Relaxed structures: P-6m2 MoP(0001) on Fm-3m CaF2(111)

4 cells of MoP(0001) on 3 of CaF2(111), with [11-20] along [1-21]; the film is strained by +2.9% and +2.9% in the plane and −1.7% along its normal. The learned potential PET-MAD placed the film on the substrate, for up to three pairs of terminations. DFT then relaxed up to 6 Å on each side of the interface, with the rest of the substrate held and the rest of the film rigid, and the same atoms of each slab alone.

The interface (18 Ca, 36 F, 16 Mo and 16 P atoms), relaxed in r2SCAN+rVV10:
86
Lattice="0 6.6465 0 -5.7561 -3.3233 0 0 0 44.8" pbc="T T F"
F -5.752 -3.321 7.233
F -3.833 0.002 7.233
F -1.914 3.325 7.233
Ca -5.754 1.106 8.042
Ca -1.917 1.106 8.042
Ca -3.835 4.429 8.042
F -5.752 -1.108 8.832
F -3.833 2.216 8.832
F -1.914 5.539 8.832
F -1.918 1.107 10.375
F -3.837 4.431 10.375
F 0 4.43 10.375
Ca -1.922 -1.108 11.159
Ca -3.841 2.215 11.159
Ca -0.004 2.215 11.159
F -3.837 -0.002 11.947
F -1.919 3.322 11.947
F 0 6.645 11.947
F -1.919 -1.108 13.518
F -3.837 2.216 13.518
F 0 2.215 13.518
Ca -3.837 0 14.302
Ca 0 0 14.302
Ca -1.919 3.323 14.302
F -3.837 -2.216 15.085
F -1.919 1.108 15.085
F 0 4.431 15.085
F -3.837 0 16.652
F 0 0 16.652
F -1.919 3.323 16.652
Ca -3.837 -2.216 17.435
Ca -1.919 1.108 17.435
Ca 0 4.431 17.435
F -1.919 -1.108 18.218
F -3.837 2.216 18.218
F 0 2.215 18.218
F -3.839 -2.208 19.783
F -1.912 1.105 19.783
F -0.007 4.427 19.783
Ca -1.919 -1.107 20.567
Ca -3.839 2.216 20.556
Ca -0.001 2.216 20.569
F -3.834 0.03 21.35
F -5.734 3.305 21.35
F -1.948 3.312 21.35
F -1.92 -1.108 22.881
F -0.001 2.217 22.868
F -3.84 2.216 22.995
Ca -3.833 0.019 23.699
Ca -5.745 3.309 23.7
Ca -1.941 3.32 23.698
F -3.863 -2.079 24.474
F -1.792 1.062 24.471
F -0.108 4.342 24.475
Mo -3.84 -1.337 26.706
Mo -1.165 0.681 26.702
Mo -0.76 3.991 26.703
Mo -3.843 2.224 26.813
P -2.983 0.458 28.108
P -0.002 2.219 28.078
P -2.742 3.844 28.11
P -0.044 5.683 28.106
Mo -3.846 -1.145 29.753
Mo -0.998 0.588 29.753
Mo -3.84 2.22 29.753
Mo -0.92 3.901 29.753
P -2.902 0.55 31.298
P -0.002 2.221 31.294
P -2.863 3.869 31.297
P -0.002 5.566 31.298
Mo -3.84 -1.102 32.859
Mo -0.962 0.559 32.859
Mo -3.84 2.221 32.859
Mo -0.962 3.883 32.859
P -2.882 0.56 34.424
P -0.004 2.222 34.424
P -2.882 3.883 34.424
P -0.004 5.545 34.424
Mo -3.84 -1.105 35.997
Mo -0.962 0.557 35.997
Mo -3.84 2.219 35.997
Mo -0.962 3.88 35.997
P -2.88 0.556 37.522
P -0.002 2.217 37.522
P -2.88 3.879 37.522
P -0.002 5.54 37.522

The strained slab of P-6m2 MoP(0001) alone (16 Mo and 16 P atoms), relaxed in r2SCAN+rVV10:
32
Lattice="0 6.6465 0 -5.7561 -3.3233 0 0 0 24" pbc="T T F"
Mo -3.846 -1.102 6.634
Mo -0.968 0.559 6.634
Mo -3.846 2.221 6.634
Mo -0.968 3.882 6.634
P -2.887 0.559 7.988
P -0.009 2.22 7.988
P -2.887 3.882 7.988
P -0.009 5.544 7.988
Mo -3.846 -1.102 9.64
Mo -0.968 0.56 9.64
Mo -3.846 2.221 9.64
Mo -0.968 3.883 9.64
P -2.887 0.559 11.183
P -0.009 2.22 11.183
P -2.887 3.882 11.183
P -0.009 5.543 11.183
Mo -3.847 -1.103 12.749
Mo -0.969 0.559 12.749
Mo -3.847 2.22 12.749
Mo -0.969 3.882 12.749
P -2.888 0.56 14.313
P -0.01 2.221 14.313
P -2.888 3.883 14.313
P -0.01 5.545 14.313
Mo -3.846 -1.105 15.886
Mo -0.968 0.556 15.886
Mo -3.846 2.218 15.886
Mo -0.968 3.88 15.886
P -2.886 0.555 17.411
P -0.008 2.216 17.411
P -2.886 3.878 17.411
P -0.008 5.54 17.411

The interface (18 Ca, 36 F, 16 Mo and 16 P atoms), relaxed in r2SCAN+rVV10:
86
Lattice="0 6.6465 0 -5.7561 -3.3233 0 0 0 44.8" pbc="T T F"
F -5.752 -3.321 7.243
F -3.833 0.002 7.243
F -1.914 3.325 7.243
Ca -5.754 1.106 8.052
Ca -1.917 1.106 8.052
Ca -3.835 4.429 8.052
F -5.752 -1.108 8.842
F -3.833 2.216 8.842
F -1.914 5.539 8.842
F -1.918 1.107 10.384
F -3.837 4.431 10.384
F 0 4.43 10.384
Ca -1.922 -1.108 11.168
Ca -3.841 2.215 11.168
Ca -0.004 2.215 11.168
F -3.837 -0.002 11.957
F -1.919 3.322 11.957
F 0 6.645 11.957
F -1.919 -1.108 13.528
F -3.837 2.216 13.528
F 0 2.215 13.528
Ca -3.837 0 14.311
Ca 0 0 14.311
Ca -1.919 3.323 14.311
F -3.837 -2.216 15.095
F -1.919 1.108 15.095
F 0 4.431 15.095
F -3.837 0 16.661
F 0 0 16.661
F -1.919 3.323 16.661
Ca -3.837 -2.216 17.445
Ca -1.919 1.108 17.445
Ca 0 4.431 17.445
F -1.919 -1.108 18.228
F -3.837 2.216 18.228
F 0 2.215 18.228
F -3.837 -2.216 19.78
F -1.918 1.107 19.781
F 0 4.431 19.822
Ca -5.755 -1.084 20.578
Ca -3.858 2.204 20.578
Ca -1.899 5.525 20.578
F -5.754 -3.229 21.352
F -3.755 -0.049 21.353
F -2.001 3.277 21.352
F -4.078 2.067 22.942
F -0.006 2.498 22.942
F -1.669 5.402 22.942
Ca -3.717 -0.066 23.674
Ca -0.003 0.137 23.672
Ca -2.035 3.251 23.672
F -3.837 4.43 24.013
F -1.918 1.107 24.112
F -5.749 1.107 25.18
P -5.714 -2.221 26.643
P -2.896 -0.586 26.639
P -2.89 2.804 26.642
P -5.751 1.107 26.894
Mo -1.001 -0.49 28.218
Mo -3.754 1.109 28.218
Mo -0.991 2.699 28.217
Mo -3.832 4.431 28.265
P -5.753 1.105 29.748
P -5.743 -2.222 29.815
P -2.883 -0.565 29.82
P -2.878 2.776 29.815
Mo -3.841 1.11 31.354
Mo -0.95 2.774 31.352
Mo -3.836 4.426 31.372
Mo -0.951 6.085 31.354
P -5.752 -2.218 32.923
P -2.874 -0.556 32.923
P -5.752 1.106 32.923
P -2.874 2.767 32.923
Mo -3.833 1.107 34.476
Mo -0.955 2.768 34.476
Mo -3.833 4.43 34.476
Mo -0.955 6.092 34.476
P -5.749 -2.214 36.119
P -2.871 -0.552 36.119
P -5.749 1.11 36.119
P -2.871 2.771 36.119
Mo -3.829 1.108 37.503
Mo -0.951 2.769 37.503
Mo -3.829 4.431 37.503
Mo -0.951 6.093 37.503

The strained slab of P-6m2 MoP(0001) alone (16 Mo and 16 P atoms), relaxed in r2SCAN+rVV10:
32
Lattice="0 6.6465 0 -5.7561 -3.3233 0 0 0 24" pbc="T T F"
P -5.751 -2.217 6.622
P -2.873 -0.555 6.622
P -5.751 1.107 6.622
P -2.873 2.768 6.622
Mo -3.832 1.107 8.116
Mo -0.954 2.769 8.116
Mo -3.832 4.43 8.116
Mo -0.954 6.092 8.116
P -5.752 -2.218 9.725
P -2.874 -0.557 9.725
P -5.752 1.105 9.725
P -2.874 2.767 9.725
Mo -3.833 1.106 11.265
Mo -0.955 2.768 11.265
Mo -3.833 4.429 11.265
Mo -0.955 6.091 11.265
P -5.752 -2.217 12.83
P -2.874 -0.556 12.83
P -5.752 1.106 12.83
P -2.874 2.768 12.83
Mo -3.832 1.107 14.383
Mo -0.954 2.769 14.383
Mo -3.832 4.43 14.383
Mo -0.954 6.092 14.383
P -5.748 -2.213 16.026
P -2.87 -0.552 16.026
P -5.748 1.11 16.026
P -2.87 2.771 16.026
Mo -3.829 1.108 17.41
Mo -0.951 2.77 17.41
Mo -3.829 4.431 17.41
Mo -0.951 6.093 17.41
